Relaxed point defects in Y3BiO6 (R-3)

Each is one defect in a periodic cell, named by the atoms that it adds and removes. Nearby atoms may have rearranged, and its site needn't be the most stable one. Unless it was free, the lattice is the bulk crystal's, which may come from another functional.

Cr in place of one Y atom (Bi6CrO36Y17, charge +3, atomic moments summing to 1.8 μB), loosely relaxed in r2SCAN:
60
Lattice="4.8427 -8.3878 0 -4.8427 -8.3878 0 0 0 -11.4816" pbc="T T T"
Bi 0.014 -16.739 -11.477
O 2.064 -11.3 -10.752
O -0.92 -9.268 -10.688
O -1.184 -13.265 -10.517
Y 0.82 -7.841 -10.075
Y -2.435 -5.227 -10.049
Y 1.511 -3.687 -10.01
O 0.636 -15.113 -9.79
O 3.155 -7.948 -9.822
O 0.61 -1.559 -9.821
Bi 0.093 -11.197 -9.507
Cr -1.179 -14.679 -9.303
O 1.758 -5.909 -9.282
O -0.571 -4.058 -9.287
O -1.151 -6.916 -9.18
Y 3.363 -10.42 -9.019
Y -2.484 -8.779 -9.015
O 1.162 -9.505 -8.477
O -2.033 -10.955 -8.396
O 1.452 -12.5 -8.297
O -0.887 -14.432 -7.687
Bi 0.013 -5.605 -7.646
O 3.585 -10.146 -6.819
O -2.705 -8.655 -6.808
Y 1 -13.347 -6.356
Y -2.355 -10.888 -6.234
Y 1.479 -9.318 -6.221
O 0.647 -7.213 -6.088
O -1.635 -5.375 -6.106
O 1.049 -4.218 -5.976
Bi -4.803 -8.424 -5.819
O -0.995 -12.642 -5.404
O -0.615 -9.685 -5.273
O 1.676 -11.46 -5.244
Y -1.457 -7.51 -5.214
Y -0.905 -3.38 -5.195
Y 2.295 -5.899 -5.132
O 2.842 -8.137 -4.679
O -3.64 -6.75 -4.694
O 0.756 -1.7 -4.642
Bi -0.016 -11.273 -3.82
O -1.192 -7.227 -3.004
O 2.03 -5.803 -2.988
O -0.773 -3.722 -2.986
Y -3.382 -6.516 -2.463
O -1.676 -10.995 -2.364
O 1.031 -9.907 -2.423
Y 2.473 -8.095 -2.445
Y 0.907 -2.219 -2.375
O 0.608 -12.771 -2.312
Bi -0.027 -5.609 -1.81
O -0.642 -15.231 -1.591
O 3.792 -9.721 -1.515
O -3.142 -8.63 -1.533
Y -1.48 -13.161 -1.362
Y 2.391 -11.519 -1.429
Y -0.901 -8.983 -1.421
O 0.89 -7.608 -0.805
O -2.149 -5.383 -0.798
O 1.342 -3.843 -0.728

Cr in place of one Y atom (Bi6CrO36Y17, charge +1, atomic moments summing to 1.8 μB), loosely relaxed in r2SCAN:
60
Lattice="4.8427 -8.3878 0 -4.8427 -8.3878 0 0 0 -11.4816" pbc="T T T"
Bi -0.002 -16.698 -11.431
O 2.039 -11.299 -10.748
O -0.897 -9.252 -10.663
O -1.152 -13.345 -10.497
Y 0.823 -7.822 -10.046
Y -2.421 -5.271 -10.046
Y 1.5 -3.709 -10.003
O 0.61 -1.581 -9.892
O 3.122 -8.003 -9.762
O -3.935 -6.936 -9.733
Bi 0.066 -11.206 -9.522
O -0.579 -4.037 -9.329
O -1.083 -6.915 -9.166
Cr 3.618 -6.333 -9.225
O 1.736 -5.894 -9.157
Y 3.353 -10.409 -9.047
Y -2.523 -8.691 -9.041
O 1.138 -9.537 -8.478
O -2.071 -10.959 -8.414
O 1.431 -12.526 -8.328
Bi -0.018 -5.566 -7.598
O -0.842 -14.597 -7.514
O 3.618 -10.144 -6.859
O -2.755 -8.629 -6.832
Y 0.961 -13.35 -6.373
Y -2.347 -10.888 -6.245
Y 1.46 -9.324 -6.226
O 0.643 -7.186 -6.11
O -1.674 -5.374 -6.017
O 1.04 -4.206 -5.955
Bi -4.818 -8.404 -5.822
O -1.017 -12.631 -5.506
O -0.631 -9.63 -5.379
O 1.69 -11.436 -5.308
Y -1.471 -7.517 -5.215
Y 2.353 -5.889 -5.213
Y -0.929 -3.36 -5.181
O 2.796 -8.161 -4.67
O -3.678 -6.742 -4.662
O 0.783 -1.701 -4.615
Bi -0.038 -11.251 -3.798
O -1.217 -7.288 -3.018
O 2.096 -5.778 -3.038
O -0.8 -3.682 -2.986
Y 2.479 -8.095 -2.441
Y -3.383 -6.504 -2.438
O 1.044 -9.856 -2.338
Y 0.913 -2.201 -2.349
O 0.632 -12.791 -2.194
O -1.712 -10.96 -2.173
Bi -0.002 -5.604 -1.86
O -0.641 -15.218 -1.624
O 3.803 -9.719 -1.526
O -3.153 -8.6 -1.469
Y 2.379 -11.492 -1.423
Y -0.901 -8.978 -1.389
Y -1.467 -13.155 -1.349
O 0.9 -7.518 -0.772
O -2.064 -5.39 -0.782
O 1.278 -3.936 -0.71

Cr in place of one Y atom (Bi6CrO36Y17, charge -1, atomic moments summing to 3.4 μB), loosely relaxed in r2SCAN:
60
Lattice="4.8427 -8.3878 0 -4.8427 -8.3878 0 0 0 -11.4816" pbc="T T T"
Bi -0.054 -16.656 -11.37
O 1.985 -11.383 -10.751
O -1.194 -13.063 -10.675
O -0.868 -9.298 -10.684
Y 0.896 -7.846 -10.064
Y 1.517 -3.722 -10.051
O 3.061 -8.31 -9.977
Y -2.423 -5.275 -10.048
O 0.629 -1.568 -9.965
O -3.949 -6.904 -9.626
Bi 0.013 -11.261 -9.508
O -0.582 -4.041 -9.381
O -1.082 -6.943 -9.26
Cr -1.086 -14.589 -9.166
Y 3.315 -10.383 -9.095
Y -2.512 -8.692 -9.064
O 1.76 -5.881 -9.139
O -2.13 -10.941 -8.427
O 1.13 -9.527 -8.443
O 1.393 -12.624 -8.301
Bi -0.021 -5.577 -7.665
O -0.804 -14.894 -6.957
O 3.618 -10.131 -6.895
O -2.739 -8.571 -6.865
Y 0.94 -13.385 -6.318
Y 1.473 -9.316 -6.252
Y -2.382 -10.85 -6.227
O 0.658 -7.179 -6.146
O 1.052 -4.237 -6.094
O -1.662 -5.35 -5.987
Bi -0.002 -16.722 -5.837
O -1.028 -12.537 -5.493
O -0.623 -9.594 -5.407
O 1.711 -11.409 -5.298
Y 2.409 -5.913 -5.322
Y -1.457 -7.488 -5.239
Y -0.886 -3.343 -5.205
O 2.78 -8.173 -4.653
O -3.649 -6.718 -4.642
O 0.897 -1.895 -4.573
Bi -0.026 -11.203 -3.824
O -1.198 -7.289 -3.051
O 2.055 -5.777 -3.098
O -0.851 -3.664 -2.999
Y 2.47 -8.062 -2.44
Y -3.382 -6.512 -2.432
Y 0.91 -2.176 -2.351
O 0.65 -12.773 -2.256
O 1.056 -9.836 -2.304
O -1.701 -10.942 -2.17
Bi 0.004 -5.584 -1.911
O -0.661 -15.189 -1.668
O 3.795 -9.692 -1.476
O -3.132 -8.599 -1.544
Y -1.466 -13.108 -1.399
Y 2.373 -11.494 -1.427
Y -0.911 -8.964 -1.395
O 0.877 -7.478 -0.797
O -2.089 -5.41 -0.794
O 1.229 -3.927 -0.771

Cr in place of one Y atom (Bi6CrO36Y17, charge -3, atomic moments summing to 3.3 μB), loosely relaxed in r2SCAN:
60
Lattice="4.8427 -8.3878 0 -4.8427 -8.3878 0 0 0 -11.4816" pbc="T T T"
Bi -0.015 -16.634 -11.414
O -1.179 -12.632 -10.874
O 1.98 -11.396 -10.697
O -0.852 -9.316 -10.648
Y -2.36 -5.302 -10.053
Y 1.574 -3.752 -10.096
O 0.678 -1.607 -10.074
O 3.041 -8.312 -10.009
Y 0.869 -7.877 -10.041
O -3.597 -7.099 -10.012
Bi 0.021 -11.346 -9.463
O -0.558 -4.048 -9.461
O 1.787 -5.928 -9.189
Y 3.398 -10.373 -9.092
Y -2.468 -8.766 -9.085
O -1.014 -6.976 -9.122
Cr 3.473 -7.019 -8.521
O -2.178 -11.029 -8.383
O 1.23 -9.529 -8.418
O 1.301 -12.86 -8.324
Bi 0.039 -5.536 -7.668
O -2.739 -8.595 -6.882
O -1.154 -2.039 -6.9
O -0.897 -14.547 -6.814
Bi 4.722 -8.384 -6.368
Y 1.446 -9.288 -6.251
Y 0.955 -13.342 -6.19
Y -2.404 -10.879 -6.157
O 0.617 -7.155 -6.189
O -1.625 -5.337 -6.038
O 1.101 -4.302 -6.002
O -0.637 -9.576 -5.486
O 1.717 -11.387 -5.293
Y -1.525 -7.465 -5.266
O -1.038 -12.469 -5.212
Y 2.388 -5.935 -5.211
Y -0.841 -3.384 -5.166
O 2.594 -8.204 -4.628
O -3.535 -6.55 -4.615
O 0.972 -2.058 -4.52
Bi 0.016 -11.076 -3.801
O -1.196 -7.36 -3.063
O 2.027 -5.793 -3.034
O -0.894 -3.687 -2.967
Y -3.376 -6.477 -2.47
Y 2.464 -8.066 -2.429
Y 0.896 -2.176 -2.37
O 0.663 -12.717 -2.318
O -1.705 -10.903 -2.205
O 1.057 -9.792 -2.09
Bi -0.015 -5.585 -1.904
O -0.642 -15.14 -1.694
O 3.779 -9.711 -1.581
Y -1.455 -13.044 -1.48
O -3.155 -8.581 -1.526
Y 2.37 -11.482 -1.383
Y -0.934 -8.953 -1.352
O -2.089 -5.382 -0.804
O 1.196 -3.954 -0.827
O 0.828 -7.437 -0.745

Cr in place of one Y atom (Bi6CrO36Y17, charge -2, atomic moments summing to 2.7 μB), loosely relaxed in r2SCAN:
60
Lattice="4.8427 -8.3878 0 -4.8427 -8.3878 0 0 0 -11.4816" pbc="T T T"
Bi 4.718 -8.275 -11.326
O 1.985 -11.552 -10.781
O -1.235 -13.168 -10.688
O -1.019 -9.097 -10.724
O 2.94 -8.545 -10.125
Y -2.357 -5.306 -10.087
Y 1.524 -3.692 -10.113
Y 0.84 -7.923 -10.033
O 0.62 -1.554 -10.012
O 0.875 -15.188 -9.501
O -0.496 -4.095 -9.544
Bi -0.078 -11.551 -9.282
Y 3.195 -10.54 -9.087
Y -2.534 -8.685 -9.072
O -1.056 -6.933 -9.109
O 1.784 -5.891 -9.07
Cr -1.035 -14.423 -9.018
O -2.211 -10.899 -8.431
O 1.077 -9.549 -8.392
O 1.899 -12.467 -8.234
Bi -0.001 -5.516 -7.682
O -0.799 -14.857 -7.017
O 3.637 -10.123 -6.892
O -2.736 -8.578 -6.844
Y 0.997 -13.333 -6.398
Y 1.474 -9.301 -6.269
Y -2.366 -10.843 -6.222
O 0.663 -7.145 -6.189
O 1.09 -4.209 -6.014
Bi 0.007 -16.728 -5.862
O -1.643 -5.35 -5.923
O -0.99 -12.531 -5.483
O -0.613 -9.585 -5.388
O 1.714 -11.397 -5.311
Y -1.453 -7.471 -5.257
Y 2.427 -5.894 -5.329
Y -0.886 -3.338 -5.207
O 2.781 -8.161 -4.656
O -3.666 -6.696 -4.674
O 0.88 -1.832 -4.588
Bi -0.007 -11.198 -3.821
O -1.205 -7.294 -3.075
O 2.075 -5.779 -3.117
O -0.873 -3.607 -3.003
Y -3.406 -6.532 -2.453
Y 2.457 -8.052 -2.437
Y 0.898 -2.161 -2.358
O 1.057 -9.83 -2.278
O 0.647 -12.785 -2.249
O -1.709 -10.939 -2.2
Bi -0.008 -5.595 -1.948
O -0.68 -15.195 -1.693
O -3.174 -8.6 -1.589
Y -1.469 -13.115 -1.418
Y 2.355 -11.497 -1.406
O 3.8 -9.673 -1.434
Y -0.952 -8.948 -1.393
O 0.852 -7.437 -0.811
O -2.059 -5.484 -0.839
O 1.24 -3.923 -0.819

Cr in place of one Y atom (Bi6CrO36Y17, atomic moments summing to 2.7 μB), loosely relaxed in r2SCAN:
60
Lattice="4.8427 -8.3878 0 -4.8427 -8.3878 0 0 0 -11.4816" pbc="T T T"
Bi -0.032 -16.648 -11.414
O 2.056 -11.321 -10.731
O -0.866 -9.242 -10.67
O -1.197 -13.253 -10.603
Y 0.881 -7.806 -10.033
Y -2.424 -5.258 -10.043
Y 1.521 -3.732 -10.021
O 0.638 -1.565 -9.963
O 3.135 -8.071 -9.741
O -3.955 -6.918 -9.66
Bi 0.033 -11.226 -9.558
O -0.583 -4.019 -9.326
O -1.077 -6.916 -9.239
Cr -1.125 -14.709 -9.116
Y 3.374 -10.341 -9.079
Y -2.509 -8.687 -9.069
O 1.784 -5.869 -9.062
O 1.138 -9.557 -8.479
O -2.079 -10.956 -8.433
O 1.247 -12.672 -8.342
Bi -0.037 -5.565 -7.614
O -0.842 -14.879 -7.134
O 3.612 -10.157 -6.886
O -2.738 -8.597 -6.866
Y 0.925 -13.379 -6.319
Y 1.459 -9.328 -6.251
Y -2.371 -10.868 -6.236
O 0.639 -7.192 -6.132
O -1.685 -5.355 -5.99
O 1.041 -4.233 -6.041
Bi 0.005 -16.759 -5.857
O -1.034 -12.578 -5.491
O -0.632 -9.614 -5.398
O 1.695 -11.415 -5.288
Y 2.388 -5.919 -5.302
Y -1.468 -7.507 -5.231
Y -0.904 -3.35 -5.183
O 2.784 -8.177 -4.68
O -3.683 -6.728 -4.659
O 0.865 -1.829 -4.582
Bi -0.041 -11.217 -3.801
O 2.068 -5.787 -3.082
O -1.224 -7.303 -3.036
O -0.823 -3.671 -2.98
Y 2.474 -8.072 -2.459
Y -3.375 -6.495 -2.438
O 1.05 -9.839 -2.316
Y 0.915 -2.183 -2.344
O 0.647 -12.773 -2.225
O -1.706 -10.938 -2.134
Bi 0.012 -5.591 -1.892
O -0.642 -15.202 -1.674
O 3.799 -9.696 -1.497
O -3.151 -8.58 -1.463
Y -1.462 -13.135 -1.362
Y 2.383 -11.49 -1.419
Y -0.901 -8.955 -1.38
O 0.921 -7.488 -0.766
O -2.078 -5.391 -0.779
O 1.239 -3.95 -0.739

Cr in place of one Y atom (Bi6CrO36Y17, charge +2, atomic moments summing to 2.7 μB), loosely relaxed in r2SCAN:
60
Lattice="4.8427 -8.3878 0 -4.8427 -8.3878 0 0 0 -11.4816" pbc="T T T"
Bi 0.007 -16.708 -11.434
O 2.036 -11.297 -10.764
O -0.908 -9.261 -10.693
O -1.135 -13.351 -10.512
Y 0.833 -7.823 -10.064
Y -2.449 -5.255 -10.051
Y 1.513 -3.701 -10.008
O 0.608 -1.568 -9.887
O 3.14 -7.992 -9.781
O 0.845 -15.293 -9.677
Bi 0.061 -11.189 -9.526
O -0.578 -4.043 -9.348
Cr -1.18 -14.719 -9.231
O -1.097 -6.909 -9.212
O 1.727 -5.887 -9.177
Y 3.349 -10.416 -9.051
Y -2.515 -8.691 -9.039
O 1.136 -9.521 -8.485
O -2.063 -10.953 -8.405
O 1.433 -12.502 -8.315
Bi -0.02 -5.578 -7.649
O -0.865 -14.543 -7.489
O 3.577 -10.172 -6.849
O -2.699 -8.639 -6.819
Y 0.957 -13.378 -6.388
Y -2.366 -10.878 -6.236
Y 1.475 -9.309 -6.245
O 0.639 -7.201 -6.11
O -1.688 -5.364 -6.024
O 1.056 -4.215 -5.979
Bi -4.815 -8.406 -5.849
O -0.991 -12.59 -5.387
O 1.663 -11.431 -5.253
O -0.619 -9.663 -5.287
Y -1.468 -7.491 -5.219
Y 2.34 -5.9 -5.217
Y -0.912 -3.383 -5.194
O 2.821 -8.148 -4.693
O -3.68 -6.769 -4.681
O 0.765 -1.707 -4.642
Bi -0.02 -11.246 -3.824
O -1.199 -7.239 -3.011
O 2.044 -5.797 -3.034
O -0.781 -3.708 -2.987
Y 2.488 -8.086 -2.458
Y -3.382 -6.517 -2.462
O 1.032 -9.884 -2.41
Y 0.904 -2.2 -2.382
O 0.616 -12.761 -2.32
O -1.674 -10.977 -2.343
Bi -0.009 -5.602 -1.838
O -0.639 -15.21 -1.638
O 3.796 -9.719 -1.53
O -3.14 -8.623 -1.51
Y -1.47 -13.16 -1.372
Y 2.39 -11.503 -1.43
Y -0.896 -8.971 -1.408
O 0.907 -7.574 -0.806
O -2.145 -5.377 -0.807
O 1.349 -3.868 -0.736

One O vacancy (Bi6O35Y18, charge +2), loosely relaxed in r2SCAN:
59
Lattice="4.8427 -8.3878 0 -4.8427 -8.3878 0 0 0 -11.4816" pbc="T T T"
O -1.219 -12.857 -10.693
O 1.987 -11.425 -10.673
O -0.868 -9.303 -10.679
O 0.568 -1.404 -10.291
Y 0.884 -7.789 -10.064
Y 1.428 -3.68 -10.11
Y -2.336 -5.274 -10.044
O 3.158 -8.13 -9.938
O -3.807 -7.033 -9.944
Bi -0.018 -11.187 -9.536
O 1.694 -5.806 -9.271
O -0.634 -3.946 -9.259
O -1.058 -6.945 -9.167
Y 3.347 -10.256 -9.118
Y -2.49 -8.694 -9.109
Y -0.933 -14.521 -9.027
O 0.877 -13.106 -8.453
O -2.271 -10.955 -8.488
O 1.237 -9.483 -8.474
Bi 0.052 -5.564 -7.609
O 3.66 -10.102 -6.905
O -2.778 -8.608 -6.878
O -0.89 -14.896 -6.845
Y 0.936 -13.446 -6.266
Y 1.49 -9.307 -6.265
Y -2.419 -10.895 -6.25
O 0.671 -7.192 -6.093
O -1.675 -5.374 -6.087
O 1.066 -4.291 -5.935
Bi 0.011 -0.04 -5.754
O -1.036 -12.549 -5.458
O 1.683 -11.439 -5.395
O -0.63 -9.671 -5.369
Y -1.447 -7.53 -5.295
Y 2.446 -5.957 -5.178
Y -0.919 -3.379 -5.212
O 2.735 -8.283 -4.598
O -3.598 -6.714 -4.608
O 0.843 -1.881 -4.598
Bi -0.013 -11.25 -3.899
O -1.161 -7.325 -3.07
O -0.923 -3.651 -3.004
O 2.548 -5.98 -2.856
Y -3.144 -6.488 -2.486
Y 2.336 -8.231 -2.438
Y 0.837 -2.155 -2.393
O -1.763 -10.893 -2.252
O 0.988 -9.91 -2.217
O 0.646 -12.945 -2.076
Bi 0.097 -5.581 -1.953
O -3.222 -8.523 -1.554
O 3.753 -9.664 -1.489
Y -1.478 -12.887 -1.391
Y 2.359 -11.547 -1.378
Y -0.939 -8.976 -1.388
O 0.822 -7.469 -0.805
O -1.834 -5.41 -0.801
O 1.175 -3.906 -0.837
Bi -0.095 -16.545 -0.024

One O vacancy (Bi6O35Y18), loosely relaxed in r2SCAN:
59
Lattice="4.8427 -8.3878 0 -4.8427 -8.3878 0 0 0 -11.4816" pbc="T T T"
O -1.226 -12.844 -10.656
O 2.14 -11.394 -10.738
O -0.919 -9.298 -10.722
Y 0.901 -7.818 -10.076
Y -2.363 -5.275 -10.078
Y 1.449 -3.663 -9.994
O 3.143 -8.159 -9.949
O -3.788 -7.028 -9.933
Bi 0.011 -11.174 -9.567
O 0.668 -1.661 -9.544
O 1.697 -5.842 -9.254
O -1.046 -6.938 -9.223
O -0.67 -4.048 -9.189
Y -0.911 -14.57 -9.108
Y 3.41 -10.271 -9.08
Y -2.503 -8.714 -9.082
O 0.876 -13.069 -8.468
O -1.935 -11.033 -8.391
O 1.188 -9.457 -8.428
Bi 0.017 -5.62 -7.656
O -0.872 -14.906 -6.888
O -2.745 -8.609 -6.851
O 3.606 -10.097 -6.832
Y 0.912 -13.425 -6.284
Y -2.38 -10.888 -6.236
Y 1.462 -9.313 -6.233
O -1.698 -5.366 -6.108
O 0.651 -7.209 -6.031
O 1.06 -4.266 -6.011
Bi 0.003 -0.034 -5.758
O -1.043 -12.559 -5.449
O 1.675 -11.447 -5.362
O -0.651 -9.644 -5.316
Y -1.457 -7.503 -5.268
Y 2.418 -5.941 -5.23
Y -0.912 -3.387 -5.238
O 2.768 -8.221 -4.622
O -3.629 -6.676 -4.627
O 0.846 -1.897 -4.601
Bi -0.033 -11.256 -3.839
O -1.132 -7.228 -3.084
O 2.358 -5.86 -2.953
O -0.896 -3.707 -3.035
Y -3.22 -6.447 -2.482
Y 2.355 -8.134 -2.448
Y 0.858 -2.163 -2.393
O 0.971 -9.857 -2.269
O -1.748 -10.941 -2.209
O 0.61 -12.851 -2.111
Bi 0.045 -5.556 -1.91
O -3.158 -8.514 -1.789
O 3.705 -9.673 -1.719
Y 2.37 -11.488 -1.421
Y -0.954 -8.947 -1.422
Y -1.491 -12.989 -1.338
O 0.806 -7.486 -0.804
O -1.926 -5.399 -0.822
O 1.168 -3.854 -0.738
Bi -0.06 -16.61 -0.154

One O vacancy (Bi6O35Y18, charge -2), loosely relaxed in r2SCAN:
59
Lattice="4.8427 -8.3878 0 -4.8427 -8.3878 0 0 0 -11.4816" pbc="T T T"
O 2.046 -11.299 -10.699
O -0.802 -9.377 -10.655
O -1.212 -12.9 -10.62
O -3.813 -6.952 -10.179
Y 0.92 -7.795 -10.066
Y -2.386 -5.187 -10.086
O 0.702 -1.613 -10.078
O 3.126 -8.108 -9.998
Y 1.473 -3.699 -9.949
O -1.036 -6.873 -9.644
Bi 0.008 -11.118 -9.465
O -0.643 -3.933 -9.171
Y -0.853 -14.601 -9.143
Y -2.519 -8.537 -9.111
Y 3.453 -10.19 -9.008
O 1.738 -5.841 -9.008
O 0.844 -13.192 -8.386
O -2.087 -10.809 -8.402
O 1.199 -9.433 -8.428
Bi -0.18 -5.683 -7.584
O -2.516 -7.307 -7.201
O 3.39 -10.262 -6.81
Bi -4.655 -8.392 -6.701
O 1.042 -4.371 -6.267
Y 1.162 -13.519 -6.163
Y -2.374 -11.081 -6.218
Y 1.419 -9.337 -6.151
O 0.587 -7.202 -6.102
O -1.492 -5.195 -5.774
O -1.004 -12.844 -5.69
O -0.789 -9.62 -5.495
Y -1.545 -7.471 -5.169
Y 2.328 -6.056 -5.2
O 1.627 -11.447 -5.141
Y -0.811 -3.257 -5.128
O 2.52 -8.203 -4.581
O -3.47 -6.484 -4.452
O 1.164 -2.364 -4.428
Bi -0.147 -11.305 -3.812
O 2.029 -5.734 -3.055
O -1.171 -7.325 -2.948
O -0.857 -3.76 -2.922
Y 2.419 -8.101 -2.463
O 0.946 -9.911 -2.419
Y -3.387 -6.483 -2.365
Y 0.955 -2.307 -2.32
O 0.58 -12.744 -2.228
O -1.685 -10.993 -1.995
Bi -0.038 -5.617 -1.858
O 3.73 -9.763 -1.7
O -0.689 -15.195 -1.619
O -3.14 -8.644 -1.566
Y 2.328 -11.498 -1.44
Y -0.909 -9.005 -1.365
Y -1.504 -13.123 -1.319
O 0.914 -7.6 -0.789
O -2.106 -5.3 -0.8
O 1.201 -4.002 -0.662
Bi 4.794 -8.438 -0.085

One O vacancy (Bi6O35Y18, charge -1, atomic moments summing to 0.7 μB), loosely relaxed in r2SCAN:
59
Lattice="4.8427 -8.3878 0 -4.8427 -8.3878 0 0 0 -11.4816" pbc="T T T"
O 2.061 -11.332 -10.722
O -0.822 -9.369 -10.676
O -1.198 -12.92 -10.646
Y 0.91 -7.804 -10.054
O -3.821 -6.998 -10.081
Y -2.389 -5.233 -10.116
Y 1.457 -3.702 -9.998
O 3.129 -8.125 -9.922
O 0.642 -1.592 -9.931
Bi -0.01 -11.155 -9.522
O -1.086 -6.924 -9.477
O -0.663 -3.975 -9.227
Y -0.866 -14.589 -9.113
Y -2.487 -8.669 -9.108
O 1.732 -5.833 -9.099
Y 3.376 -10.246 -9.044
O -2.069 -10.938 -8.483
O 0.883 -13.202 -8.375
O 1.158 -9.466 -8.427
Bi -0.082 -5.606 -7.638
O 3.458 -10.18 -6.853
O -2.454 -8.473 -6.946
Y -2.364 -10.809 -6.259
O 1.043 -4.242 -6.272
Bi -0.057 -16.59 -6.212
Y 1.055 -13.31 -6.155
Y 1.442 -9.272 -6.163
O 0.609 -7.141 -6.085
O -1.6 -5.237 -5.959
O -1.056 -12.651 -5.679
O -0.638 -9.607 -5.28
O 1.688 -11.382 -5.177
Y -1.475 -7.455 -5.21
Y 2.302 -5.908 -5.199
Y -0.805 -3.272 -5.191
O 2.616 -8.141 -4.625
O -3.569 -6.568 -4.644
O 1.123 -2.239 -4.482
Bi -0.129 -11.251 -3.793
O -1.22 -7.293 -2.994
O 2.071 -5.714 -3.047
O -0.849 -3.759 -2.986
Y 2.438 -8.08 -2.481
O 0.985 -9.885 -2.385
Y -3.394 -6.498 -2.446
Y 0.953 -2.273 -2.362
O 0.622 -12.792 -2.199
O -1.678 -10.962 -2.037
Bi -0.027 -5.595 -1.884
O 3.743 -9.758 -1.703
O -0.665 -15.216 -1.604
O -3.147 -8.617 -1.551
Y 2.349 -11.518 -1.453
Y -0.906 -8.974 -1.393
Y -1.477 -13.114 -1.347
O 0.903 -7.567 -0.784
O -2.068 -5.371 -0.819
O 1.189 -3.964 -0.706
Bi 4.796 -8.43 -0.058

One O vacancy (Bi6O35Y18, charge +1, atomic moments summing to 0.6 μB), loosely relaxed in r2SCAN:
59
Lattice="4.8427 -8.3878 0 -4.8427 -8.3878 0 0 0 -11.4816" pbc="T T T"
O -1.219 -12.843 -10.68
O 2.043 -11.404 -10.696
O -0.888 -9.298 -10.697
Y 0.89 -7.802 -10.071
Y -2.356 -5.271 -10.054
Y 1.441 -3.67 -10.066
O 0.616 -1.531 -9.995
O 3.145 -8.138 -9.945
O -3.798 -7.027 -9.928
Bi -0.007 -11.177 -9.546
O 1.693 -5.823 -9.263
O -1.057 -6.942 -9.192
O -0.647 -3.988 -9.225
Y -0.927 -14.539 -9.062
Y 3.381 -10.262 -9.1
Y -2.496 -8.712 -9.09
O 0.869 -13.086 -8.454
O 1.224 -9.468 -8.455
O -2.133 -10.99 -8.442
Bi 0.036 -5.587 -7.635
O -0.879 -14.902 -6.866
O 3.65 -10.099 -6.88
O -2.775 -8.609 -6.866
Y 0.922 -13.436 -6.269
Y 1.481 -9.307 -6.252
Y -2.397 -10.892 -6.237
O 0.661 -7.199 -6.074
O -1.688 -5.371 -6.096
O 1.064 -4.277 -5.977
Bi 0.007 -0.033 -5.752
O -1.037 -12.554 -5.441
O 1.687 -11.442 -5.391
O -0.637 -9.651 -5.364
Y -1.452 -7.516 -5.283
Y 2.423 -5.947 -5.211
Y -0.911 -3.384 -5.23
O 2.751 -8.251 -4.605
O -3.612 -6.701 -4.614
O 0.85 -1.887 -4.6
Bi -0.011 -11.245 -3.87
O -1.158 -7.29 -3.076
O -0.908 -3.676 -3.024
O 2.388 -5.901 -2.927
Y -3.197 -6.479 -2.473
Y 2.363 -8.174 -2.435
Y 0.859 -2.171 -2.401
O -1.741 -10.928 -2.236
O 0.997 -9.876 -2.242
O 0.631 -12.883 -2.136
Bi 0.063 -5.575 -1.94
O 3.74 -9.685 -1.586
O -3.176 -8.54 -1.646
Y -1.48 -12.96 -1.377
Y 2.362 -11.518 -1.398
Y -0.937 -8.967 -1.406
O 0.819 -7.475 -0.804
O -1.906 -5.399 -0.803
O 1.178 -3.893 -0.799
Bi -0.064 -16.598 -0.053

One O vacancy (Bi6O35Y18, charge -4), loosely relaxed in r2SCAN:
59
Lattice="4.8427 -8.3878 0 -4.8427 -8.3878 0 0 0 -11.4816" pbc="T T T"
O -1.214 -12.857 -10.669
O 2.103 -11.386 -10.708
O -0.893 -9.319 -10.705
Y 0.935 -7.828 -10.135
Y -2.406 -5.291 -10.135
Y 1.46 -3.616 -10.032
O 3.145 -8.152 -9.809
O -3.811 -7.02 -9.788
Bi 0.024 -11.173 -9.586
O -1.04 -6.938 -9.382
O 1.691 -5.821 -9.361
O -0.665 -4.041 -9.351
O 0.692 -1.655 -9.426
Y -0.943 -14.547 -9.033
Y 3.425 -10.292 -9.035
Y -2.472 -8.693 -9.033
O 0.855 -13.042 -8.466
O 1.173 -9.49 -8.471
O -1.9 -11.016 -8.4
Bi 0 -5.608 -7.797
O -1.013 -14.711 -6.877
O 3.504 -10.307 -6.869
O -2.485 -8.551 -6.873
Y 0.842 -13.454 -6.293
Y -2.381 -10.777 -6.256
Y 1.513 -9.37 -6.275
O 0.683 -7.236 -6.308
O -1.736 -5.359 -6.319
O 1.071 -4.191 -6.309
O -1.129 -12.495 -5.406
O 1.65 -11.528 -5.395
O -0.574 -9.617 -5.307
Y -1.352 -7.429 -5.318
Y 2.279 -5.881 -5.296
Y -0.9 -3.474 -5.322
Bi -0.021 -16.737 -4.852
O 2.498 -8.239 -4.607
O -3.449 -6.485 -4.607
O 0.942 -2.063 -4.567
Bi -0.012 -11.267 -3.838
O -1.236 -7.429 -3.059
O -1.016 -3.533 -3.068
O 2.5 -5.894 -2.968
Bi 0.098 -5.568 -2.786
Y 2.476 -8.196 -2.382
Y -3.335 -6.532 -2.385
O -1.714 -10.888 -2.279
O 1.049 -9.937 -2.274
Y 0.849 -2.072 -2.309
O 0.491 -12.883 -2.139
O -3.085 -8.553 -1.487
Y 2.35 -11.599 -1.392
O 3.705 -9.762 -1.433
Y -0.855 -8.948 -1.402
Y -1.593 -12.944 -1.342
O 0.981 -7.693 -0.799
O -2.234 -5.424 -0.797
O 1.274 -3.592 -0.706
Bi -0.057 -16.625 -0.014
